Relaxed structures from a DFT study of the etch step *NbF3 + *F → NbF4(g) (the Nb is an adatom, and takes F from the terrace) on Nb(110) with 0.8 F per nm² on its terrace

They can include metastable forms and reference structures, such as a clean host or a free molecule. Learned potentials proposed many of the starting structures, and made any amorphous part.

A slab (4 F and 65 Nb atoms), relaxed in r2SCAN+rVV10 with the first 32 atoms held:
69
Lattice="11.4108 0 0 -3.8036 10.7582 0 0 0 22.5" pbc="T T F"
Nb 0.951 1.345 6
Nb 3.804 1.345 6
Nb 6.656 1.345 6
Nb 9.509 1.345 6
Nb 0 4.034 6
Nb 2.853 4.034 6
Nb 5.705 4.034 6
Nb 8.558 4.034 6
Nb -0.951 6.724 6
Nb 1.902 6.724 6
Nb 4.755 6.724 6
Nb 7.607 6.724 6
Nb -1.902 9.413 6
Nb 0.951 9.413 6
Nb 3.804 9.413 6
Nb 6.656 9.413 6
Nb 0 0 8.329
Nb 2.853 0 8.329
Nb 5.705 0 8.329
Nb 8.558 0 8.329
Nb -0.951 2.69 8.329
Nb 1.902 2.69 8.329
Nb 4.755 2.69 8.329
Nb 7.607 2.69 8.329
Nb -1.902 5.379 8.329
Nb 0.951 5.379 8.329
Nb 3.804 5.379 8.329
Nb 6.656 5.379 8.329
Nb -2.853 8.069 8.329
Nb 0 8.069 8.329
Nb 2.853 8.069 8.329
Nb 5.705 8.069 8.329
Nb 2.776 3.978 10.568
Nb 5.742 4.008 10.622
Nb 4.815 6.76 10.592
Nb 3.798 1.334 10.691
Nb 6.663 1.343 10.664
Nb 0.942 1.369 10.67
Nb 9.51 1.373 10.664
Nb -0.031 4.074 10.697
Nb 8.555 4.056 10.684
Nb -0.944 6.713 10.689
Nb 7.622 6.7 10.707
Nb 1.883 6.754 10.656
Nb -1.899 9.384 10.657
Nb 0.945 9.425 10.697
Nb 3.823 9.417 10.678
Nb 6.675 9.407 10.652
Nb 3.767 5.255 12.556
Nb 8.596 0.019 12.838
Nb 5.742 0.006 12.896
Nb 7.633 2.703 12.918
Nb -0.929 2.754 12.917
Nb -0.002 8.076 12.919
Nb 8.551 8.067 12.877
Nb -3.789 10.757 12.857
Nb 2.808 0.011 12.958
Nb 4.816 2.624 12.953
Nb 1.844 2.766 12.967
Nb 9.491 5.392 12.953
Nb 5.713 8.023 12.952
Nb 2.844 8.089 12.955
Nb 6.567 5.322 13.173
Nb 0.986 5.422 13.178
F 3.281 1.711 14.318
F 4.323 7.955 14.729
Nb 3.682 5.943 14.824
F 5.8 5.917 15.108
F 1.835 5.299 15.287

A slab (4 F and 65 Nb atoms), relaxed in r2SCAN+rVV10 with the first 32 atoms held:
69
Lattice="11.4108 0 0 -3.8036 10.7582 0 0 0 22.5" pbc="T T F"
Nb 0.951 1.345 6
Nb 3.804 1.345 6
Nb 6.656 1.345 6
Nb 9.509 1.345 6
Nb 0 4.034 6
Nb 2.853 4.034 6
Nb 5.705 4.034 6
Nb 8.558 4.034 6
Nb -0.951 6.724 6
Nb 1.902 6.724 6
Nb 4.755 6.724 6
Nb 7.607 6.724 6
Nb -1.902 9.413 6
Nb 0.951 9.413 6
Nb 3.804 9.413 6
Nb 6.656 9.413 6
Nb 0 0 8.329
Nb 2.853 0 8.329
Nb 5.705 0 8.329
Nb 8.558 0 8.329
Nb -0.951 2.69 8.329
Nb 1.902 2.69 8.329
Nb 4.755 2.69 8.329
Nb 7.607 2.69 8.329
Nb -1.902 5.379 8.329
Nb 0.951 5.379 8.329
Nb 3.804 5.379 8.329
Nb 6.656 5.379 8.329
Nb -2.853 8.069 8.329
Nb 0 8.069 8.329
Nb 2.853 8.069 8.329
Nb 5.705 8.069 8.329
Nb 2.783 3.992 10.59
Nb 5.753 4.006 10.626
Nb 4.783 6.78 10.591
Nb -1.897 9.403 10.645
Nb 3.816 9.436 10.644
Nb 3.797 1.343 10.687
Nb 6.663 1.333 10.663
Nb 0.935 1.367 10.658
Nb 9.516 1.351 10.663
Nb -0.027 4.043 10.675
Nb 8.558 4.045 10.673
Nb -0.943 6.715 10.686
Nb 1.866 6.743 10.676
Nb 7.625 6.701 10.721
Nb 0.938 9.426 10.702
Nb 6.665 9.403 10.665
Nb 3.791 5.298 12.581
Nb 5.723 0.04 12.889
Nb 11.395 0.022 12.864
Nb -0.941 2.723 12.916
Nb 7.64 2.675 12.923
Nb 9.515 5.355 12.946
Nb -2.77 8.09 12.891
Nb -0.104 8.101 12.923
Nb 4.787 10.681 12.862
Nb 2.785 0.027 12.969
Nb 4.833 2.628 12.97
Nb 1.829 2.751 12.954
Nb 6.641 5.287 13.038
Nb 5.645 7.977 12.964
Nb 2.831 8.15 13.017
Nb 0.982 5.321 13.175
F 3.281 1.735 14.32
Nb 3.809 6.146 14.802
F 5.851 6.579 14.865
F 2.6 7.805 15.095
F 1.84 5.393 15.151

A slab (4 F and 65 Nb atoms), relaxed in r2SCAN+rVV10 with the first 32 atoms held:
69
Lattice="11.4108 0 0 -3.8036 10.7582 0 0 0 22.5" pbc="T T F"
Nb 0.951 1.345 6
Nb 3.804 1.345 6
Nb 6.656 1.345 6
Nb 9.509 1.345 6
Nb 0 4.034 6
Nb 2.853 4.034 6
Nb 5.705 4.034 6
Nb 8.558 4.034 6
Nb -0.951 6.724 6
Nb 1.902 6.724 6
Nb 4.755 6.724 6
Nb 7.607 6.724 6
Nb -1.902 9.413 6
Nb 0.951 9.413 6
Nb 3.804 9.413 6
Nb 6.656 9.413 6
Nb 0 0 8.329
Nb 2.853 0 8.329
Nb 5.705 0 8.329
Nb 8.558 0 8.329
Nb -0.951 2.69 8.329
Nb 1.902 2.69 8.329
Nb 4.755 2.69 8.329
Nb 7.607 2.69 8.329
Nb -1.902 5.379 8.329
Nb 0.951 5.379 8.329
Nb 3.804 5.379 8.329
Nb 6.656 5.379 8.329
Nb -2.853 8.069 8.329
Nb 0 8.069 8.329
Nb 2.853 8.069 8.329
Nb 5.705 8.069 8.329
Nb 8.572 4.048 10.624
Nb 1.866 6.744 10.646
Nb 4.753 6.723 10.621
Nb 7.613 6.71 10.639
Nb -1.88 9.413 10.635
Nb 0.949 9.428 10.627
Nb 6.672 9.392 10.625
Nb 9.506 1.347 10.669
Nb 0.957 1.354 10.677
Nb 3.807 1.361 10.726
Nb 6.654 1.352 10.714
Nb -0.012 4.04 10.698
Nb 2.825 4.027 10.662
Nb 5.708 4.012 10.69
Nb -0.943 6.722 10.688
Nb 3.805 9.419 10.667
Nb 3.769 5.45 12.778
Nb 7.617 10.688 12.849
Nb -0.894 10.753 12.837
Nb 7.685 2.699 12.929
Nb 10.393 2.718 12.87
Nb 6.663 5.351 12.862
Nb 9.408 5.413 12.917
Nb 5.734 8.044 12.913
Nb 2.82 8.106 12.88
Nb 8.538 8.074 12.893
Nb -0.032 8.159 12.899
Nb 4.894 10.645 12.902
Nb 1.858 2.736 13.021
Nb 1.952 10.699 12.951
Nb 0.881 5.487 13.127
Nb 4.715 2.761 13.263
F 6.377 1.572 14.288
Nb 2.863 4.305 14.973
F 1.661 2.652 15.177
F 4.414 3.045 15.347
F 1.142 5.349 15.254

A molecule (4 F and 1 Nb atoms, net moment 1 μB), relaxed in r2SCAN+rVV10:
5
pbc="F F F"
Nb 0 0 0
F 0.408 1.127 1.424
F -1.824 -0.211 0.305
F 0.438 -1.766 -0.391
F 0.977 0.849 -1.338

A slab (4 F and 65 Nb atoms), relaxed in r2SCAN+rVV10 with the first 32 atoms held:
69
Lattice="11.4108 0 0 -3.8036 10.7582 0 0 0 22.5" pbc="T T F"
Nb 0.951 1.345 6
Nb 3.804 1.345 6
Nb 6.656 1.345 6
Nb 9.509 1.345 6
Nb 0 4.034 6
Nb 2.853 4.034 6
Nb 5.705 4.034 6
Nb 8.558 4.034 6
Nb -0.951 6.724 6
Nb 1.902 6.724 6
Nb 4.755 6.724 6
Nb 7.607 6.724 6
Nb -1.902 9.413 6
Nb 0.951 9.413 6
Nb 3.804 9.413 6
Nb 6.656 9.413 6
Nb 0 0 8.329
Nb 2.853 0 8.329
Nb 5.705 0 8.329
Nb 8.558 0 8.329
Nb -0.951 2.69 8.329
Nb 1.902 2.69 8.329
Nb 4.755 2.69 8.329
Nb 7.607 2.69 8.329
Nb -1.902 5.379 8.329
Nb 0.951 5.379 8.329
Nb 3.804 5.379 8.329
Nb 6.656 5.379 8.329
Nb -2.853 8.069 8.329
Nb 0 8.069 8.329
Nb 2.853 8.069 8.329
Nb 5.705 8.069 8.329
Nb 0.951 1.344 10.626
Nb 3.814 1.336 10.646
Nb 6.656 1.345 10.634
Nb 9.498 1.354 10.646
Nb -0.012 4.041 10.646
Nb -0.951 6.724 10.634
Nb -1.89 9.407 10.646
Nb 5.708 4.036 10.691
Nb 8.539 4.048 10.689
Nb 2.866 4.053 10.666
Nb 1.902 6.727 10.691
Nb 4.754 6.724 10.675
Nb 7.606 6.721 10.692
Nb 0.97 9.4 10.689
Nb 3.801 9.412 10.691
Nb 6.643 9.395 10.666
Nb 0.023 0.032 12.839
Nb 8.502 0.056 12.84
Nb 4.809 2.635 12.84
Nb 1.88 2.656 12.839
Nb 0.879 5.413 12.839
Nb -2.783 8.036 12.84
Nb 2.827 0.018 12.908
Nb 5.649 0.052 12.913
Nb 7.663 2.638 12.913
Nb -0.926 2.671 12.907
Nb -1.834 5.343 12.912
Nb -0.068 8.105 12.913
Nb 3.784 5.354 12.963
Nb 5.724 8.095 12.963
Nb 6.68 5.362 13.161
Nb 2.827 8.087 13.161
Nb 4.754 6.724 15.044
F 3.585 5.077 15.154
F 5.918 8.373 15.155
F 6.408 5.555 15.281
F 3.099 7.892 15.28

A slab (4 F and 65 Nb atoms), relaxed in r2SCAN+rVV10 with the first 32 atoms held:
69
Lattice="11.4108 0 0 -3.8036 10.7582 0 0 0 22.5" pbc="T T F"
Nb 0.951 1.345 6
Nb 3.804 1.345 6
Nb 6.656 1.345 6
Nb 9.509 1.345 6
Nb 0 4.034 6
Nb 2.853 4.034 6
Nb 5.705 4.034 6
Nb 8.558 4.034 6
Nb -0.951 6.724 6
Nb 1.902 6.724 6
Nb 4.755 6.724 6
Nb 7.607 6.724 6
Nb -1.902 9.413 6
Nb 0.951 9.413 6
Nb 3.804 9.413 6
Nb 6.656 9.413 6
Nb 0 0 8.329
Nb 2.853 0 8.329
Nb 5.705 0 8.329
Nb 8.558 0 8.329
Nb -0.951 2.69 8.329
Nb 1.902 2.69 8.329
Nb 4.755 2.69 8.329
Nb 7.607 2.69 8.329
Nb -1.902 5.379 8.329
Nb 0.951 5.379 8.329
Nb 3.804 5.379 8.329
Nb 6.656 5.379 8.329
Nb -2.853 8.069 8.329
Nb 0 8.069 8.329
Nb 2.853 8.069 8.329
Nb 5.705 8.069 8.329
Nb 0.959 1.343 10.647
Nb 9.507 1.342 10.643
Nb -0.004 4.028 10.64
Nb 8.554 4.041 10.648
Nb 3.818 9.435 10.612
Nb 3.804 1.359 10.653
Nb 6.652 1.352 10.654
Nb 5.696 4.043 10.693
Nb 2.845 4.052 10.703
Nb -0.932 6.723 10.704
Nb 1.892 6.709 10.668
Nb 4.762 6.719 10.674
Nb 7.62 6.729 10.654
Nb -1.891 9.408 10.693
Nb 0.943 9.42 10.674
Nb 6.665 9.412 10.654
Nb 1.907 2.708 12.826
Nb -1.887 5.391 12.825
Nb 2.876 8.105 12.803
Nb 2.824 0.031 12.889
Nb 5.678 0.032 12.883
Nb 11.363 0.03 12.905
Nb 4.809 2.643 12.909
Nb -0.946 2.696 12.861
Nb 7.651 2.653 12.903
Nb 6.694 5.364 12.888
Nb 5.744 8.055 12.883
Nb 8.497 8.107 12.909
Nb 4.746 10.746 12.905
Nb 0.953 5.381 13.029
Nb 3.867 5.41 13.184
Nb 0.007 8.139 13.185
F 1.067 5.542 15.118
Nb 2.249 7.213 15.188
F 3.595 5.682 15.284
F 0.356 7.975 15.284
F 3.106 8.423 16.34

A slab (4 F and 65 Nb atoms), relaxed in r2SCAN+rVV10 with the first 32 atoms held:
69
Lattice="11.4108 0 0 -3.8036 10.7582 0 0 0 22.5" pbc="T T F"
Nb 0.951 1.345 6
Nb 3.804 1.345 6
Nb 6.656 1.345 6
Nb 9.509 1.345 6
Nb 0 4.034 6
Nb 2.853 4.034 6
Nb 5.705 4.034 6
Nb 8.558 4.034 6
Nb -0.951 6.724 6
Nb 1.902 6.724 6
Nb 4.755 6.724 6
Nb 7.607 6.724 6
Nb -1.902 9.413 6
Nb 0.951 9.413 6
Nb 3.804 9.413 6
Nb 6.656 9.413 6
Nb 0 0 8.329
Nb 2.853 0 8.329
Nb 5.705 0 8.329
Nb 8.558 0 8.329
Nb -0.951 2.69 8.329
Nb 1.902 2.69 8.329
Nb 4.755 2.69 8.329
Nb 7.607 2.69 8.329
Nb -1.902 5.379 8.329
Nb 0.951 5.379 8.329
Nb 3.804 5.379 8.329
Nb 6.656 5.379 8.329
Nb -2.853 8.069 8.329
Nb 0 8.069 8.329
Nb 2.853 8.069 8.329
Nb 5.705 8.069 8.329
Nb 2.843 3.974 10.642
Nb 4.79 6.755 10.622
Nb -1.922 9.412 10.644
Nb 6.674 9.414 10.641
Nb 3.795 1.33 10.659
Nb 6.679 1.328 10.677
Nb 0.952 1.36 10.683
Nb 9.518 1.353 10.651
Nb -0.001 4.044 10.694
Nb 5.725 4.029 10.673
Nb 8.557 4.037 10.702
Nb -0.968 6.718 10.655
Nb 1.871 6.746 10.652
Nb 7.598 6.719 10.679
Nb 0.936 9.425 10.653
Nb 3.814 9.404 10.655
Nb 3.745 5.384 12.721
Nb 0.03 0.021 12.89
Nb 2.813 0.043 12.853
Nb 4.86 2.588 12.922
Nb 7.701 2.646 12.901
Nb -0.912 2.678 12.898
Nb 0.868 5.441 12.916
Nb 9.497 5.397 12.925
Nb 5.709 8.032 12.89
Nb -0.057 8.085 12.895
Nb 2.769 8.139 12.913
Nb 8.512 8.053 12.881
Nb 1.979 10.654 12.905
Nb 4.831 10.727 12.89
Nb 1.981 2.771 13.195
Nb 6.566 5.395 13.17
F 4.954 2.77 15.05
Nb 4.054 4.58 15.128
F 2.43 3.296 15.232
F 6.029 5.125 15.252
F 3.313 5.934 16.206
